Tetragonal CsGaRu2O6 from first principles

CsGaRu2O6 was modelled from CsGaRe2O6 (P4/mmm; itself a randomly generated crystal) by replacing Re by Ru.

Structure relaxed by PBEsol in the program VASP. Relaxed separately: the machine-learned potential CHGNet 0.3.0.

Computing times, on virtual CPUs of a shared server
Method | k-points | One run
PBEsol (VASP) | 6×6×9 | 3.3 min on 2 CPUs
r2SCAN (VASP) | 6×6×9 | 3.9 min on 8 CPUs
CHGNet 0.3.0 | n/a | under 1 s on 1 CPU
One run is the wall time to compute the 10-atom cell from scratch, at fixed geometry with those k-points, plus any analysis of its bands, orbitals and charges, which differs between methods.

The density of states is a broadened average over interpolated bands, and can be 20% or more from the value at the Fermi level itself.

The crystal is tetragonal (P4/mmm). Its primitive cell in POSCAR format:
CsGaRu2O6
1.0
-5.9136 0 0
0 -5.9136 0
0 0 3.6987
O Ga Cs Ru
6 1 1 2
Direct
0.5 0 0.5
0.7789 0.2211 0
0.2211 0.2211 0
0 0.5 0.5
0.7789 0.7789 0
0.2211 0.7789 0
0 0 0
0.5 0.5 0.5
0.5 0 0
0 0.5 0

Formation energy (eV/atom): PBEsol gives −1.201
Volume per atom (Å³): PBEsol gives 12.93, CHGNet 0.3.0 gives 13.46
Bulk modulus (GPa): CHGNet 0.3.0 gives 154
Density of states at E_F (states/eV per atom): PBEsol gives 0.30

It has no band gap in PBEsol, and the states at the Fermi level are mainly Ru d and O p.

At 0 K, CHGNet 0.3.0 finds it unstable, with imaginary vibration at the zone centre (down to 66i cm⁻¹).